Relaxed crystal structures

La3CuSnSe7 (P63), relaxed in r2SCAN+rVV10:
{"group": "P6_3", "cell": {"a": 10.719, "c": 6.313}, "sites": [["La", "6c", 0.1372, 0.3561, 0], ["Cu", "2a", 0, 0, 0.4624], ["Sn", "2b", "1/3", "2/3", 0.5805], ["Se", "2b", "1/3", "2/3", 0.1865], ["Se", "6c", 0.0858, 0.5702, 0.7452], ["Se", "6c", 0.099, 0.2532, 0.475]]}

Ac3AgSiSe7 (P63), relaxed in r2SCAN+rVV10:
{"group": "P6_3", "cell": {"a": 11.135, "c": 6.184}, "sites": [["Ac", "6c", 0.1229, 0.3582, 0], ["Ag", "2a", 0, 0, 0.4675], ["Si", "2b", "1/3", "2/3", 0.5868], ["Se", "2b", "1/3", "2/3", 0.2224], ["Se", "6c", 0.1162, 0.5904, 0.7257], ["Se", "6c", 0.0883, 0.2623, 0.4901]]}

Y3AgSiSe7 (P63), relaxed in r2SCAN+rVV10:
{"group": "P6_3", "cell": {"a": 10.419, "c": 5.936}, "sites": [["Y", "6c", 0.1327, 0.3589, 0], ["Ag", "2a", 0, 0, 0.4264], ["Si", "2b", "1/3", "2/3", 0.5931], ["Se", "2b", "1/3", "2/3", 0.2146], ["Se", "6c", 0.1031, 0.5808, 0.7472], ["Se", "6c", 0.1045, 0.2752, 0.473]]}

Y3AgSiSe7 (R3), relaxed in r2SCAN+rVV10:
{"group": "R3", "cell": {"a": 10.452, "c": 10.03}, "sites": [["Y", "9b", 0.2586, 0.0663, 0.83], ["Ag", "3a", 0, 0, 0.5811], ["Si", "3a", 0, 0, 0.2347], ["Se", "3a", 0, 0, 0.0024], ["Se", "9b", 0.2217, 0.046, 0.3206], ["Se", "9b", 0.7442, 0.9376, 0.6929]]}

Ac3CuSiSe7 (P63), relaxed in r2SCAN+rVV10:
{"group": "P6_3", "cell": {"a": 11.032, "c": 6.198}, "sites": [["Ac", "6c", 0.1258, 0.3569, 0], ["Cu", "2a", 0, 0, 0.4798], ["Si", "2b", "1/3", "2/3", 0.5845], ["Se", "2b", "1/3", "2/3", 0.2212], ["Se", "6c", 0.1136, 0.5871, 0.7207], ["Se", "6c", 0.0861, 0.2469, 0.489]]}

Ac3AuSiSe7 (P63), relaxed in r2SCAN+rVV10:
{"group": "P6_3", "cell": {"a": 11.08, "c": 6.227}, "sites": [["Ac", "6c", 0.1241, 0.357, 0], ["Au", "2a", 0, 0, 0.4787], ["Si", "2b", "1/3", "2/3", 0.5865], ["Se", "2b", "1/3", "2/3", 0.224], ["Se", "6c", 0.115, 0.5882, 0.7247], ["Se", "6c", 0.0898, 0.2625, 0.4899]]}
